Relaxed crystal structures

SrZr3N4 (C2/m), relaxed in r2SCAN:
{"group": "C2/m", "cell": {"a": 11.104, "b": 3.305, "c": 5.854, "beta": 100.6}, "sites": [["Sr", "2a", 0, 0, 0], ["Zr", "2d", 0, 0.5, 0.5], ["Zr", "4i", 0.75, 0, 0.2556], ["N", "4i", 0.1301, 0, 0.3987], ["N", "4i", 0.3589, 0, 0.1493]]}

BaZr2N3 (P-3m1), relaxed in r2SCAN:
{"group": "P-3m1", "cell": {"a": 3.335, "c": 9.068}, "sites": [["Ba", "1a", 0, 0, 0], ["N", "2d", "1/3", "2/3", 0.2321], ["Zr", "2d", "2/3", "1/3", 0.3465], ["N", "1b", 0, 0, 0.5]]}

SrCa2Zr6N9 (C2/m), relaxed in r2SCAN:
{"group": "C2/m", "cell": {"a": 17.132, "b": 3.293, "c": 10.128, "beta": 124.3}, "sites": [["Sr", "2a", 0, 0, 0], ["Ca", "4i", 0.3323, 0, 0.0002], ["Zr", "4i", 0.3338, 0, 0.3359], ["Zr", "4i", 0.6702, 0, 0.3416], ["Zr", "4i", 0.0021, 0, 0.3393], ["N", "4i", 0.1791, 0, 0.1981], ["N", "4i", 0.5101, 0, 0.2037], ["N", "4i", 0.8426, 0, 0.194], ["N", "4i", 0.1665, 0, 0.5012], ["N", "2d", 0, 0.5, 0.5]]}

SrY2Zr6N9 (C2/m), relaxed in r2SCAN:
{"group": "C2/m", "cell": {"a": 17.214, "b": 3.303, "c": 10.055, "beta": 124.84}, "sites": [["Sr", "2a", 0, 0, 0], ["Y", "4i", 0.3334, 0, -0.0001], ["Zr", "4i", 0.3354, 0, 0.3383], ["Zr", "4i", 0.6693, 0, 0.3412], ["Zr", "4i", 0.0024, 0, 0.3402], ["N", "4i", 0.1778, 0, 0.1897], ["N", "4i", 0.5069, 0, 0.1991], ["N", "4i", 0.838, 0, 0.1802], ["N", "4i", 0.1668, 0, 0.5006], ["N", "2d", 0, 0.5, 0.5]]}

SrTh2Zr6N9 (C2/m), relaxed in r2SCAN:
{"group": "C2/m", "cell": {"a": 17.298, "b": 3.319, "c": 10.278, "beta": 124.24}, "sites": [["Sr", "2a", 0, 0, 0], ["Th", "4i", 0.3334, 0, 0.0003], ["Zr", "4i", 0.3367, 0, 0.3418], ["Zr", "4i", 0.6693, 0, 0.3424], ["Zr", "4i", 0.0035, 0, 0.3429], ["N", "4i", 0.1786, 0, 0.2015], ["N", "4i", 0.5106, 0, 0.2055], ["N", "4i", 0.8459, 0, 0.2014], ["N", "4i", 0.1666, 0, 0.4995], ["N", "2d", 0, 0.5, 0.5]]}

BaY2Zr6N9 (C2/m), relaxed in r2SCAN:
{"group": "C2/m", "cell": {"a": 17.319, "b": 3.309, "c": 10.189, "beta": 124.49}, "sites": [["Ba", "2a", 0, 0, 0], ["Y", "4i", 0.3327, 0, -0.0005], ["Zr", "4i", 0.3347, 0, 0.3365], ["Zr", "4i", 0.671, 0, 0.3442], ["Zr", "4i", 0.0033, 0, 0.3426], ["N", "4i", 0.1835, 0, 0.1976], ["N", "4i", 0.5097, 0, 0.2141], ["N", "4i", 0.8381, 0, 0.1804], ["N", "4i", 0.1671, 0, 0.5022], ["N", "2d", 0, 0.5, 0.5]]}

SrLu3Zr8N12 (P2/m), relaxed in r2SCAN:
{"group": "P2/m", "cell": {"a": 11.414, "b": 3.283, "c": 9.942, "beta": 125.16}, "sites": [["Sr", "1a", 0, 0, 0], ["Lu", "1d", 0.5, 0, 0], ["Lu", "2n", 0.2525, 0.5, 0.001], ["Zr", "2n", 0.2552, 0.5, 0.3427], ["Zr", "2m", 0.5037, 0, 0.3386], ["Zr", "2n", 0.7515, 0.5, 0.3367], ["Zr", "2m", 0.0024, 0, 0.3393], ["N", "2m", 0.2663, 0, 0.1833], ["N", "2n", 0.5035, 0.5, 0.1722], ["N", "2m", 0.7521, 0, 0.1716], ["N", "2n", 0.0046, 0.5, 0.1946], ["N", "2m", 0.2485, 0, 0.5001], ["N", "1h", 0.5, 0.5, 0.5], ["N", "1f", 0, 0.5, 0.5]]}

SrY2Zr6N9 (P-3m1), relaxed in r2SCAN:
{"group": "P-3m1", "cell": {"a": 3.305, "c": 24.843}, "sites": [["Sr", "1a", 0, 0, 0], ["N", "2d", "1/3", "2/3", 0.0721], ["Zr", "2d", "2/3", "1/3", 0.1187], ["N", "2c", 0, 0, 0.1727], ["Zr", "2d", "1/3", "2/3", 0.226], ["N", "2d", "2/3", "1/3", 0.2771], ["Y", "2c", 0, 0, 0.3364], ["N", "2d", "1/3", "2/3", 0.396], ["Zr", "2d", "2/3", "1/3", 0.4474], ["N", "1b", 0, 0, 0.5]]}

SrY2Zr6N9 (R-3m), relaxed in r2SCAN:
{"group": "R-3m", "cell": {"a": 3.295, "c": 74.996}, "sites": [["Sr", "3a", 0, 0, 0], ["Y", "6c", 0, 0, 0.4451], ["Zr", "6c", 0, 0, 0.373], ["Zr", "6c", 0, 0, 0.7419], ["Zr", "6c", 0, 0, 0.1492], ["N", "6c", 0, 0, 0.6904], ["N", "6c", 0, 0, 0.0565], ["N", "6c", 0, 0, 0.0935], ["N", "6c", 0, 0, 0.7989], ["N", "3b", 0, 0, 0.5]]}

SrY2Zr6N9 (P-31m), relaxed in r2SCAN:
{"group": "P-31m", "cell": {"a": 5.734, "c": 8.238}, "sites": [["Sr", "1a", 0, 0, 0], ["Y", "2c", "1/3", "2/3", 0], ["Zr", "6k", 0.668, 0, 0.3398], ["N", "6k", 0.345, 0, 0.1894], ["N", "1b", 0, 0, 0.5], ["N", "2d", "1/3", "2/3", 0.5]]}
